Relaxed point defects in VPO5 (Cc)

Each is one defect in a periodic cell, named by the atoms that it adds and removes. Nearby atoms may have rearranged, and its site needn't be the most stable one. Unless it was free, the lattice is the bulk crystal's, which may come from another functional.

One O vacancy (O49P10V10, charge +2), loosely relaxed in r2SCAN:
69
Lattice="-3.2408 6.9433 6.4873 6.8614 3.4717 -6.4663 -4.0002 6.9433 -6.5293" pbc="T T T"
O 0.741 10.448 -10.467
V 1.253 8.805 -9.707
O -0.495 8.625 -8.983
O 2.053 9.312 -8.425
O 1.02 12.114 -7.737
O 2.766 6.883 -7.256
O -0.882 10.417 -7.275
V -0.459 12.085 -6.627
V 3.273 8.542 -6.471
O -0.107 6.879 -6.177
O -0.199 13.858 -6.217
O 1.526 8.705 -5.764
O -2.1 12.133 -5.787
O 5.233 5.222 -5.69
O 0.453 4.553 -5.17
O 4.056 8.02 -5.185
P -3.219 11.224 -5.212
O 0.433 11.592 -5.156
P 4.135 4.346 -5.061
P 0.496 7.8 -5.095
P 0.445 14.792 -5.148
O 3.064 5.268 -4.483
O -0.615 8.676 -4.534
O -0.601 15.689 -4.537
O -2.6 10.269 -4.207
O 1.064 13.842 -4.086
O 1.166 6.979 -3.977
V 1.318 12.057 -3.717
V 1.685 5.362 -3.192
V -1.964 8.795 -3.202
O 1.761 10.405 -3.036
O -1.76 13.919 -2.96
O 1.864 3.522 -2.917
O -1.746 6.996 -2.914
O -5.414 10.437 -2.942
O -0.11 12.107 -2.552
O -0.05 5.215 -2.493
O -3.727 8.633 -2.544
O 3.493 8.661 -2.528
O -1.232 2.365 -1.962
O -1.195 9.412 -1.956
O -4.818 12.801 -1.983
O 2.499 5.807 -1.853
P 2.417 9.538 -1.921
P -4.747 9.552 -1.879
P -1.155 13.018 -1.865
P 2.461 2.592 -1.845
P -1.119 6.083 -1.827
O -2.196 5.153 -1.293
O 1.378 8.65 -1.278
O -2.217 12.092 -1.304
O 1.365 1.729 -1.22
O 3.031 10.509 -0.884
O -4.106 10.365 -0.761
O -0.504 6.926 -0.712
V -0.417 1.916 -0.638
V -3.566 12.01 0.023
O 0.126 3.534 0.144
V 0.017 8.575 0.058
O -3.364 6.906 0.273
O 0.27 10.404 0.33
O -1.732 8.745 0.739
O -5.345 12.179 0.684
O 0.807 8.045 1.338
P -2.748 7.799 1.366
O -3.882 8.677 1.94
O -0.224 5.207 1.976
O -2.116 6.986 2.488
V -1.6 5.33 3.265

One V vacancy (O50P10V9, charge -5), loosely relaxed in r2SCAN:
69
Lattice="-3.2408 6.9433 6.4873 6.8614 3.4717 -6.4663 -4.0002 6.9433 -6.5293" pbc="T T T"
V 1.142 8.857 -9.907
O -0.496 8.659 -9.077
O 1.98 9.371 -8.629
O 1.017 12.109 -7.811
O 2.701 6.922 -7.33
O -0.895 10.373 -7.294
V 3.327 8.523 -6.523
V -0.399 11.98 -6.515
O -0.068 13.857 -6.325
O -0.188 6.973 -6.119
O 1.601 8.651 -5.782
O 5.035 5.403 -5.744
O -2.013 12.292 -5.709
P 4.077 4.418 -5.268
O 4.167 8.007 -5.267
O 0.346 4.579 -5.186
O 0.431 11.447 -5.247
P 0.43 14.722 -5.164
P 0.535 7.835 -5.053
P -3.126 11.36 -5.105
O -2.85 8.137 -4.736
O 2.866 5.125 -4.584
O -0.693 15.585 -4.641
O -0.377 8.845 -4.419
O 4.655 3.506 -4.13
O 1.034 13.874 -4.064
O 1.15 6.924 -4.007
O -2.407 10.589 -3.947
V -2.073 8.795 -3.486
V 1.644 5.237 -3.218
V 1.569 12.181 -3.202
O -1.677 6.904 -2.989
O -5.34 10.481 -2.96
O -1.839 13.907 -3.017
O 1.826 3.449 -2.92
O 1.856 10.425 -2.853
O 3.496 8.609 -2.704
O -0.209 12.09 -2.558
O -0.079 5.118 -2.496
O -3.666 8.712 -2.387
O -1.302 2.444 -2.018
O 2.484 5.767 -1.951
P -1.129 6.051 -1.878
P -4.766 9.574 -1.857
O -4.939 12.843 -1.882
P -1.229 13.036 -1.931
P 2.393 2.497 -1.808
O -1.101 9.119 -1.796
P 2.514 9.431 -1.798
O 1.391 8.452 -1.451
O -2.272 5.128 -1.397
O -2.314 12.181 -1.281
O 1.405 1.597 -1.244
O -0.563 6.775 -0.676
O 3.148 10.075 -0.655
O -4.226 10.457 -0.72
V -0.118 8.681 -0.301
V -3.685 12.091 0.03
O 0.202 10.495 0.097
O -3.375 6.87 0.265
O 0.249 3.651 0.353
O -1.848 8.788 0.686
O -5.38 12.228 0.759
O 0.671 8.214 1.123
P -2.79 7.832 1.343
O -3.932 8.65 1.922
O -0.098 5.376 2.168
O -2.121 7 2.437
V -1.587 5.381 3.274

One V vacancy (O50P10V9, charge -4, atomic moments summing to 0.8 μB), loosely relaxed in r2SCAN:
69
Lattice="-3.2408 6.9433 6.4873 6.8614 3.4717 -6.4663 -4.0002 6.9433 -6.5293" pbc="T T T"
V 1.208 8.861 -9.796
O -0.462 8.68 -9.047
O 2.031 9.369 -8.51
O 1.031 12.107 -7.805
O 2.704 6.904 -7.282
O -0.89 10.382 -7.264
V 3.307 8.528 -6.523
V -0.396 11.995 -6.498
O -0.084 13.877 -6.298
O -0.166 6.959 -6.143
O 1.579 8.679 -5.756
O 5.072 5.369 -5.709
O -2.022 12.297 -5.705
O 4.148 8.023 -5.262
P 4.118 4.402 -5.189
O 0.368 4.569 -5.196
P -3.175 11.365 -5.189
O 0.439 11.471 -5.232
P 0.442 14.745 -5.152
P 0.531 7.819 -5.059
O -2.987 8.067 -4.882
O -0.657 15.612 -4.58
O 2.902 5.118 -4.531
O -0.452 8.786 -4.432
O 4.701 3.491 -4.057
O -2.485 10.498 -4.076
O 1.067 13.89 -4.061
O 1.153 6.924 -4.008
V -2.197 8.711 -3.661
V 1.642 5.234 -3.197
V 1.608 12.228 -3.221
O -1.736 6.925 -2.995
O -5.348 10.461 -2.975
O -1.805 13.927 -2.978
O 1.82 3.448 -2.883
O 1.887 10.457 -2.895
O 3.458 8.596 -2.705
O -0.106 5.149 -2.533
O -0.17 12.106 -2.546
O -3.63 8.729 -2.391
O -1.26 2.463 -2.026
O 2.458 5.777 -1.921
P -1.154 6.067 -1.897
P -4.764 9.574 -1.863
O -4.96 12.829 -1.913
P -1.201 13.024 -1.905
P 2.407 2.5 -1.776
O -1.124 9.251 -1.834
P 2.484 9.454 -1.831
O 1.267 8.534 -1.516
O -2.275 5.14 -1.389
O -2.299 12.158 -1.297
O 1.44 1.573 -1.215
O -0.565 6.81 -0.712
O -4.22 10.456 -0.73
O 3.09 10.033 -0.64
V -0.043 8.632 -0.176
V -3.668 12.081 0.026
O 0.201 3.723 0.224
O 0.236 10.426 0.207
O -3.386 6.885 0.254
O -1.8 8.755 0.638
O -5.367 12.238 0.754
O 0.75 8.125 1.158
P -2.781 7.829 1.326
O -3.882 8.7 1.898
O -0.125 5.356 2.138
O -2.117 7.004 2.424
V -1.616 5.357 3.253

One P vacancy (O50P9V10, charge -5), relaxed in r2SCAN:
69
Lattice="-3.2408 6.9433 6.4873 6.8614 3.4717 -6.4663 -4.0002 6.9433 -6.5293" pbc="T T T"
V 1.178 8.772 -9.768
O -0.549 8.636 -9.08
O 1.957 9.318 -8.479
O 0.878 11.924 -7.718
O 2.733 6.941 -7.312
O -1.026 10.3 -7.241
V 3.214 8.602 -6.485
V -0.216 11.991 -6.544
O -0.16 7.017 -6.266
O -0.145 13.894 -6.22
O -2.134 12.218 -5.886
O 5.126 5.249 -5.771
O 1.532 8.736 -5.785
O -3.177 8.035 -5.321
P 0.39 7.865 -5.167
O 4.027 8.02 -5.247
P 4.07 4.354 -5.137
O 0.473 4.703 -5.067
P -3.115 11.359 -5.147
O 0.557 11.56 -5.135
P 0.448 14.774 -5.141
O 3.023 5.285 -4.581
O -0.589 8.814 -4.55
O -0.669 15.636 -4.529
O -2.474 10.523 -4.056
O 4.685 3.485 -4.043
O 1.094 7.053 -4.028
O 1.081 13.944 -4.009
V 1.539 5.368 -3.373
V 1.574 12.252 -3.329
O -5.446 10.463 -3.166
V -2.049 8.885 -3.129
O 1.865 3.5 -3.013
O -1.606 6.97 -3.043
O 1.819 10.419 -2.971
O -1.845 13.894 -2.948
O -3.536 8.548 -2.626
O -0.157 12.125 -2.575
O -0.118 5.105 -2.48
O 3.505 8.64 -2.487
O 2.359 5.872 -2.078
O -1.303 2.361 -2.011
P 2.409 2.616 -1.89
P -1.151 6.078 -1.919
P 2.467 9.539 -1.881
P -1.186 12.994 -1.866
O -1.159 9.29 -1.779
O -4.706 12.566 -1.812
O 1.28 1.701 -1.406
O -2.289 5.231 -1.36
O 1.39 8.637 -1.292
O -2.18 12.061 -1.255
O -0.52 6.876 -0.76
O 3.05 10.412 -0.771
O -4.026 10.332 -0.403
V -0.06 8.578 -0.082
V 0.002 1.666 -0.028
V -3.654 11.843 -0.004
O 0.213 10.427 0.245
O 0.206 3.452 0.326
O -3.384 6.941 0.305
O -1.73 8.714 0.75
O -5.385 12.271 0.788
O 0.759 8.093 1.231
P -2.742 7.796 1.43
O -0.201 5.321 1.945
O -3.799 8.735 2.005
O -2.138 6.944 2.498
V -1.513 5.124 3.357

One P vacancy (O50P9V10, charge -4, atomic moments summing to 0.8 μB), loosely relaxed in r2SCAN:
69
Lattice="-3.2408 6.9433 6.4873 6.8614 3.4717 -6.4663 -4.0002 6.9433 -6.5293" pbc="T T T"
V 1.197 8.809 -9.757
O -0.539 8.644 -9.078
O 1.966 9.337 -8.454
O 0.88 11.967 -7.679
O 2.749 6.956 -7.312
O -1.006 10.296 -7.221
V 3.231 8.615 -6.491
V -0.222 11.996 -6.514
O -0.176 7.016 -6.275
O -0.152 13.915 -6.193
O -2.159 12.228 -5.895
O 5.119 5.245 -5.777
O 1.534 8.725 -5.786
O -3.169 8.03 -5.335
O 0.402 4.654 -5.167
P 0.403 7.865 -5.164
O 4.036 8.052 -5.234
P -3.117 11.343 -5.158
P 4.066 4.359 -5.134
O 0.549 11.575 -5.102
P 0.45 14.791 -5.12
O 3 5.279 -4.576
O -0.577 8.793 -4.54
O -0.638 15.68 -4.502
O 1.084 6.981 -4.071
O -2.454 10.523 -4.072
O 4.683 3.504 -4.029
O 1.104 13.962 -4.002
V 1.599 5.373 -3.287
O -5.564 10.367 -3.297
V 1.573 12.245 -3.326
V -2.056 8.885 -3.126
O 1.882 3.53 -2.981
O -1.612 6.963 -3.032
O 1.823 10.417 -2.984
O -1.828 13.924 -2.958
O -3.557 8.569 -2.65
O -0.161 12.131 -2.57
O -0.079 5.133 -2.469
O 3.477 8.607 -2.51
O -1.295 2.344 -2.01
O 2.411 5.91 -2.022
P 2.427 2.614 -1.868
P -1.14 6.087 -1.904
P 2.461 9.531 -1.892
P -1.17 13.03 -1.878
O -1.191 9.293 -1.764
O -4.735 12.348 -1.811
O 1.292 1.696 -1.412
O -2.262 5.215 -1.348
O 1.37 8.642 -1.309
O -2.194 12.123 -1.253
O 3.066 10.391 -0.785
O -0.522 6.886 -0.745
O -4.012 10.369 -0.467
V -0.051 8.585 -0.068
V -0.001 1.656 -0.036
V -3.683 11.998 -0.048
O 0.209 3.44 0.309
O -3.374 6.943 0.307
O 0.202 10.43 0.254
O -1.715 8.71 0.787
O -5.383 12.29 0.78
O 0.789 8.106 1.232
P -2.733 7.785 1.45
O -0.229 5.273 1.951
O -3.791 8.739 1.998
O -2.146 6.91 2.513
V -1.571 5.019 3.293

One interstitial O atom (O51P10V10, charge -2), loosely relaxed in r2SCAN:
71
Lattice="-3.2408 6.9433 6.4873 6.8614 3.4717 -6.4663 -4.0002 6.9433 -6.5293" pbc="T T T"
O 0.763 10.417 -10.56
V 1.197 8.688 -9.826
O -0.529 8.66 -9.095
P 1.801 12.833 -8.911
O 1.974 9.22 -8.516
O 1.008 12.132 -7.839
O 2.693 6.888 -7.303
O -0.878 10.384 -7.326
V -0.413 12.052 -6.567
V 3.209 8.549 -6.55
O -0.109 6.878 -6.208
O -0.187 13.852 -6.245
O 5.063 5.174 -5.997
O -2.164 12.172 -5.883
O 1.505 8.731 -5.803
O -3.293 8.023 -5.263
O 4.02 8.003 -5.293
O 0.357 11.504 -5.275
P 0.458 7.791 -5.175
P -3.18 11.269 -5.181
P 0.488 14.724 -5.153
O 0.508 4.602 -4.912
P 4.356 4.754 -4.709
O 2.92 5.204 -4.664
O -0.619 8.726 -4.594
O -0.578 15.618 -4.542
O -2.489 10.433 -4.11
O 1.091 13.834 -4.064
O 1.132 7.061 -3.984
O 5.028 5.841 -3.734
V 1.561 5.356 -3.317
V -1.956 8.794 -3.302
V 1.608 12.202 -3.258
O 1.816 3.502 -2.967
O -1.77 6.984 -3
O -1.833 13.818 -2.985
O 1.826 10.366 -2.923
O -3.734 8.661 -2.61
O -0.113 5.205 -2.494
O 3.593 8.621 -2.535
O -0.126 12.08 -2.55
O -4.971 10.866 -2.319
O -1.19 2.335 -2.02
O 2.465 5.81 -2.045
O -1.173 9.325 -2.024
O -4.83 13.302 -2.028
P 2.45 2.626 -1.899
P -1.177 6.099 -1.861
P 2.49 9.454 -1.863
P -1.198 12.94 -1.869
O -2.291 5.162 -1.4
O 1.381 1.735 -1.286
O 1.48 8.502 -1.277
O -2.237 12.015 -1.294
O 3.169 10.329 -0.8
O -0.604 6.922 -0.75
O -3.805 10.174 -0.243
V -0.023 1.578 -0.066
V 0.077 8.637 0.092
V -3.507 11.715 0.138
O -3.405 6.917 0.179
O 0.24 10.257 0.22
O 0.157 3.437 0.286
O -1.74 8.724 0.747
O -5.321 12.129 0.669
P -2.792 7.799 1.282
O 0.868 8.05 1.408
O -3.916 8.606 1.925
O -0.228 5.21 2.003
O -2.179 6.924 2.377
V -1.512 5.514 3.359

One interstitial O atom (O51P10V10, charge -1, atomic moments summing to 0.8 μB), loosely relaxed in r2SCAN:
71
Lattice="-3.2408 6.9433 6.4873 6.8614 3.4717 -6.4663 -4.0002 6.9433 -6.5293" pbc="T T T"
O 0.748 10.339 -10.531
V 1.23 8.718 -9.762
O -0.492 8.646 -9.021
P 1.72 12.687 -9.017
O 2.056 9.237 -8.485
O 0.98 12.017 -7.874
O 2.742 6.898 -7.279
O -0.944 10.375 -7.269
V -0.384 12.031 -6.554
V 3.255 8.54 -6.507
O -0.123 13.843 -6.285
O -0.127 6.92 -6.192
O 5.062 5.172 -6.051
O 1.524 8.727 -5.782
O -2.132 12.197 -5.811
O -3.3 8.029 -5.261
O 0.398 11.502 -5.262
O 4.042 8.006 -5.231
P -3.158 11.268 -5.161
P 0.47 14.74 -5.168
O 0.385 4.533 -5.058
P 0.474 7.821 -5.132
P 4.215 4.507 -4.926
O 2.853 5.177 -4.677
O -0.645 15.583 -4.58
O -0.598 8.737 -4.541
O -2.499 10.418 -4.079
O 1.106 13.875 -4.076
O 1.126 7.011 -3.996
O 4.971 5.699 -3.814
V 1.619 5.341 -3.276
V -1.982 8.793 -3.266
V 1.621 12.24 -3.275
O 1.854 3.499 -2.964
O -1.748 6.982 -2.966
O 1.865 10.411 -2.958
O -1.81 13.842 -2.958
O -3.759 8.592 -2.634
O 3.565 8.624 -2.562
O -0.08 5.206 -2.498
O -0.104 12.093 -2.539
O -5.041 10.744 -2.338
O -1.176 2.383 -2.05
O 2.488 5.833 -2.018
O -1.219 9.341 -1.976
O -4.82 13.173 -1.996
P 2.448 2.604 -1.87
P 2.502 9.505 -1.877
P -1.158 12.97 -1.858
P -1.13 6.105 -1.842
O 1.36 1.704 -1.318
O -2.215 5.167 -1.324
O 1.437 8.605 -1.284
O -2.209 12.064 -1.257
O 3.2 10.332 -0.808
O -0.529 6.953 -0.75
O -3.985 10.335 -0.47
V -0.03 1.6 -0.055
V 0.062 8.66 0.081
V -3.581 11.939 0.073
O -3.367 6.906 0.223
O 0.206 3.452 0.277
O 0.318 10.349 0.418
O -1.739 8.75 0.703
O -5.372 12.219 0.687
P -2.771 7.817 1.306
O 0.791 8.005 1.353
O -3.883 8.676 1.885
O -0.241 5.181 2.022
O -2.126 6.98 2.419
V -1.535 5.474 3.344

One interstitial V atom (O50P10V11, charge +5), loosely relaxed in r2SCAN:
71
Lattice="-3.2408 6.9433 6.4873 6.8614 3.4717 -6.4663 -4.0002 6.9433 -6.5293" pbc="T T T"
O 0.762 10.376 -10.585
V 1.086 8.605 -10.178
O 1.203 13.944 -9.423
O -0.372 8.628 -9.018
O 2.144 9.313 -8.533
P -1.432 9.437 -8.279
O 1.034 12.091 -7.761
O 2.597 7.073 -7.319
O -0.846 10.38 -7.265
V 2.858 8.882 -7.135
V -0.316 12.026 -6.433
O -0.036 13.858 -6.215
O -0.072 6.926 -6.131
O 1.433 8.92 -5.909
O 5.194 5.234 -5.795
O -2.088 12.234 -5.847
P 4.179 4.33 -5.157
O -3.148 8.002 -5.162
P 0.521 7.959 -5.174
P -3.035 11.26 -5.153
O 0.582 4.618 -5.135
O 0.412 11.494 -5.129
P 0.563 14.743 -5.111
O 3.851 7.865 -5
O -0.601 15.64 -4.606
O 3.157 5.283 -4.439
O -0.524 8.688 -4.394
O 1.453 7.171 -4.12
O -2.335 10.495 -4.037
O 1.123 13.958 -3.938
V 3.254 7.081 -3.74
V 1.397 4.966 -3.259
V -1.985 8.868 -3.172
V 1.675 12.31 -3.19
O -1.757 13.889 -3.063
O 1.795 3.316 -2.88
O -1.885 7.023 -2.859
O 1.85 10.462 -2.924
O -0.22 5.213 -2.594
O -3.771 8.837 -2.634
O 3.43 8.589 -2.547
O -0.054 12.15 -2.428
O 2.321 5.81 -2.198
O -1.079 2.386 -1.971
O -4.779 12.913 -2.006
P -4.843 9.607 -1.882
P -1.163 13.023 -1.902
P -1.232 6.115 -1.825
O -1.209 9.313 -1.837
P 2.431 9.587 -1.82
O -2.254 12.151 -1.304
O 1.544 1.547 -1.181
O -2.224 5.15 -1.201
O 1.353 8.663 -1.245
O -4.192 10.51 -0.828
O -0.479 6.917 -0.747
O 3.185 10.321 -0.74
V -0.045 8.577 -0.028
V 0.125 1.571 0.051
V -3.542 12.049 0.052
O -3.42 6.994 0.155
O 0.342 3.392 0.313
O 0.176 10.404 0.329
O -1.706 8.702 0.731
O -5.244 12.217 0.783
P -2.844 7.829 1.298
O 0.839 8.123 1.37
O -3.88 8.743 1.902
O -0.174 5.163 2.002
O -2.193 6.961 2.41
V -1.48 5.494 3.186

One interstitial V atom (O50P10V11, charge +4, atomic moments summing to 0.9 μB), loosely relaxed in r2SCAN:
71
Lattice="-3.2408 6.9433 6.4873 6.8614 3.4717 -6.4663 -4.0002 6.9433 -6.5293" pbc="T T T"
O 0.75 10.368 -10.571
V 1.062 8.601 -10.154
O -0.407 8.641 -9.023
O 2.138 9.266 -8.462
P -1.479 9.484 -8.327
O 1.03 12.099 -7.794
O 2.619 7.022 -7.309
O -0.87 10.396 -7.292
V 2.868 8.833 -7.063
V -0.321 12.025 -6.466
O -0.108 6.91 -6.164
O -0.066 13.857 -6.223
O 1.428 8.852 -5.868
O 5.188 5.234 -5.755
O -2.087 12.236 -5.847
O 0.517 4.588 -5.16
O -3.135 8.018 -5.18
O 0.419 11.486 -5.171
P 4.156 4.326 -5.142
P 0.525 7.866 -5.137
P -3.039 11.275 -5.142
P 0.539 14.741 -5.12
O 3.848 7.931 -5.042
O -0.617 15.629 -4.584
O 3.105 5.254 -4.489
O -0.539 8.637 -4.4
O 1.39 7.039 -4.128
O -2.328 10.494 -4.044
O 1.116 13.945 -3.961
V 3.371 7.092 -3.746
V 1.433 5.082 -3.274
V -1.96 8.86 -3.188
V 1.668 12.304 -3.199
O -5.596 10.506 -2.951
O -1.778 13.887 -3.037
O 1.805 3.383 -2.927
O 1.861 10.464 -2.917
O -1.904 7.014 -2.842
O -0.199 5.239 -2.587
O -3.751 8.825 -2.638
O 3.502 8.64 -2.5
O -0.069 12.137 -2.467
O 2.364 5.838 -2.162
O -1.117 2.4 -1.966
O -4.749 12.941 -1.988
O -1.177 9.304 -1.852
P -4.82 9.607 -1.894
P -1.168 13 -1.898
P -1.234 6.106 -1.82
P 2.463 9.59 -1.817
O -2.247 12.115 -1.31
O 1.479 1.609 -1.233
O -2.209 5.134 -1.189
O 1.386 8.652 -1.248
O -4.188 10.483 -0.818
O -0.481 6.921 -0.744
O 3.162 10.356 -0.717
V -0.026 8.572 -0.038
V -3.569 12.048 0.038
V 0.101 1.594 0.056
O -3.414 6.977 0.188
O 0.314 3.415 0.331
O 0.213 10.382 0.309
O -1.702 8.714 0.711
O -5.289 12.219 0.758
P -2.826 7.838 1.303
O 0.839 8.117 1.379
O -3.87 8.746 1.906
O -0.152 5.196 2.023
O -2.148 7.011 2.43
V -1.472 5.526 3.212

One interstitial P atom (O50P11V10, charge +5), loosely relaxed in r2SCAN:
71
Lattice="-3.2408 6.9433 6.4873 6.8614 3.4717 -6.4663 -4.0002 6.9433 -6.5293" pbc="T T T"
O 2.663 8.772 -10.97
O 0.82 10.529 -10.442
V 1.328 8.872 -9.622
O -0.458 8.711 -9.089
O 2.074 9.366 -8.305
O 0.811 12.331 -8.081
O -0.969 10.477 -7.364
O 2.668 6.876 -7.112
V -0.352 12.092 -6.661
V 3.193 8.524 -6.383
O -0.228 6.944 -6.261
O -0.184 13.924 -6.206
O 5.192 5.292 -5.745
O 1.461 8.709 -5.658
O 0.533 11.558 -5.442
O 0.448 4.573 -5.261
O -1.974 12.212 -5.339
O -3.171 7.88 -5.219
P 0.384 7.797 -5.108
O 4.028 8.11 -5.066
P 0.44 14.775 -5.103
P 4.201 4.447 -4.979
P -3.061 11.108 -4.991
O 3.002 5.252 -4.507
O -0.702 8.65 -4.441
O 0.97 6.809 -4.071
O 1.15 13.96 -4.021
V 1.22 4.993 -3.88
O -2.586 10.394 -3.77
O -5.23 10.541 -3.238
V 1.648 12.339 -3.245
O 1.777 3.444 -3.058
V -2.024 8.651 -3.125
O 1.93 10.479 -3.055
O -1.72 13.988 -2.897
O -1.821 6.886 -2.811
O -0.206 4.992 -2.625
O -3.781 8.577 -2.535
O 3.515 8.622 -2.482
O -0.076 12.148 -2.477
P -4.813 9.601 -2.059
O -1.159 2.401 -1.989
O -4.81 12.747 -2.004
P 2.443 2.622 -1.92
P -1.213 5.816 -1.876
P 2.428 9.602 -1.919
O -1.224 9.18 -1.771
P -1.118 13.053 -1.834
O 1.248 8.727 -1.46
O 1.423 1.654 -1.31
O -2.279 12.152 -1.327
O -2.28 4.98 -1.24
O 1.781 5.952 -0.969
O -4.207 10.473 -0.938
O -0.499 6.651 -0.693
O 3.059 10.337 -0.75
V -3.871 12.216 -0.415
V -0.117 8.837 -0.225
V 0.101 1.505 0.012
P 0.905 6.269 0.217
O -3.382 6.9 0.264
O 0.512 3.312 0.371
O 0.349 10.34 0.423
O -1.645 8.649 0.707
O -5.329 12.181 0.663
O 0.888 7.68 0.879
P -2.8 7.82 1.337
O -0.147 5.343 1.503
O -3.79 8.788 1.906
O -2.113 6.973 2.456
V -1.762 5.362 3.197

One interstitial P atom (O50P11V10, charge +6, atomic moments summing to 0.9 μB), loosely relaxed in r2SCAN:
71
Lattice="-3.2408 6.9433 6.4873 6.8614 3.4717 -6.4663 -4.0002 6.9433 -6.5293" pbc="T T T"
V 1.296 8.83 -9.702
O -0.489 8.641 -9.158
O 2.024 9.368 -8.394
O 0.806 12.324 -8.186
O -0.875 10.434 -7.439
O 2.655 6.889 -7.12
V -0.104 11.93 -6.629
V 3.184 8.527 -6.372
O -0.232 6.93 -6.28
O -0.021 13.734 -6.136
O 5.196 5.34 -5.725
O 1.475 8.679 -5.648
O 0.946 11.341 -5.609
O 0.472 4.55 -5.253
O -1.538 11.792 -5.303
O -3.154 7.965 -5.203
P 0.376 7.773 -5.122
O 4.069 8.132 -5.073
P -2.903 11.084 -5.108
P 0.493 14.704 -5.076
P 4.171 4.496 -5.007
O -0.595 15.622 -4.559
O -0.712 8.669 -4.494
O 3.014 5.311 -4.446
O 0.923 6.804 -4.058
O 4.757 3.504 -4.047
V 1.236 4.981 -3.879
O 1.211 13.983 -3.928
O -2.666 10.382 -3.806
O -5.25 10.582 -3.272
V -2.063 8.632 -3.23
O 1.781 3.43 -3.069
V 1.686 12.372 -3.133
O 1.901 10.504 -2.969
O -1.81 6.879 -2.876
O -1.729 13.95 -2.929
O -3.798 8.567 -2.611
O -0.145 5.018 -2.539
O -0.062 12.154 -2.46
O 3.443 8.625 -2.431
P -4.812 9.608 -2.118
P 2.468 2.589 -1.955
O -4.864 12.743 -1.968
O -1.138 2.414 -1.858
P -1.249 5.811 -1.918
O -1.276 9.238 -1.858
P 2.37 9.617 -1.836
P -1.126 13.054 -1.838
O 1.198 8.74 -1.372
O 1.431 1.66 -1.296
O -2.324 5.004 -1.275
O -2.281 12.141 -1.332
O -4.199 10.454 -0.987
O -0.62 6.719 -0.697
O 3.046 10.332 -0.678
O 1.69 5.903 -0.467
V -3.884 12.209 -0.446
V -0.294 9.053 -0.304
V 0.096 1.528 0.001
O 0.461 3.378 0.305
P 0.57 6.502 0.338
O -3.422 6.909 0.293
O 0.196 10.555 0.302
O -1.771 8.743 0.65
O -5.302 12.129 0.674
O 0.628 7.888 0.955
P -2.819 7.824 1.362
O 0.162 5.476 1.505
O -3.751 8.774 2.041
O -2.046 6.948 2.407
V -1.86 5.354 3.257

One interstitial P atom (O50P11V10, charge +4, atomic moments summing to 1 μB), loosely relaxed in r2SCAN:
71
Lattice="-3.2408 6.9433 6.4873 6.8614 3.4717 -6.4663 -4.0002 6.9433 -6.5293" pbc="T T T"
O 2.692 8.77 -10.947
O 0.771 10.405 -10.487
V 1.35 8.846 -9.611
O -0.396 8.689 -8.929
O 2.156 9.301 -8.285
O 1.06 12.054 -7.766
O -1.007 10.483 -7.265
O 2.694 6.916 -7.18
V -0.295 12.035 -6.557
V 3.143 8.544 -6.489
O -0.239 6.976 -6.31
O -0.117 13.85 -6.101
O 5.177 5.251 -5.688
O 1.49 8.668 -5.692
O -2.34 12.316 -5.705
O 0.623 4.473 -5.201
O -3.15 8.011 -5.204
O 0.362 11.497 -5.208
P 0.388 7.733 -5.144
P 0.507 14.789 -5.052
P 4.147 4.383 -4.996
O 3.991 8.087 -5.032
P -3.283 11.202 -5.015
O 3.084 5.276 -4.366
O -0.632 8.647 -4.448
O 0.995 6.807 -4.082
O -2.471 10.493 -3.977
O 1.171 13.988 -3.924
V 1.299 4.982 -3.847
V -2.019 8.721 -3.244
V 1.693 12.374 -3.205
O 2.004 10.55 -3.086
O 1.859 3.409 -3.012
O -5.524 10.384 -3
O -1.694 13.967 -2.933
O -1.76 6.9 -2.798
O -0.196 4.92 -2.653
O -3.769 8.632 -2.641
O -0.044 12.127 -2.454
O 3.433 8.611 -2.44
O -1.14 2.407 -1.918
P 2.465 2.616 -1.854
P -1.156 5.814 -1.935
P -4.791 9.519 -1.943
P 2.401 9.646 -1.924
O -4.864 12.697 -1.906
P -1.13 13.004 -1.863
O -1.302 9.292 -1.792
O 1.138 8.859 -1.593
O 2.173 6.209 -1.325
O -2.257 12.139 -1.325
O 1.406 1.692 -1.244
O -2.215 5.046 -1.172
O -4.147 10.428 -0.896
O -0.294 6.563 -0.771
O 3.022 10.358 -0.732
V -3.992 12.273 -0.601
V -0.236 8.936 -0.343
P 1.234 6.553 -0.236
V 0.049 1.559 0.028
O -3.426 6.872 0.316
O 0.212 3.424 0.353
O 0.179 10.503 0.362
O 1.092 7.798 0.629
O -5.291 12.17 0.722
O -1.6 8.508 0.752
P -2.807 7.791 1.395
O -3.773 8.825 1.898
O -0.367 5.185 2.048
O -2.242 6.878 2.512
V -2.004 5.1 2.924
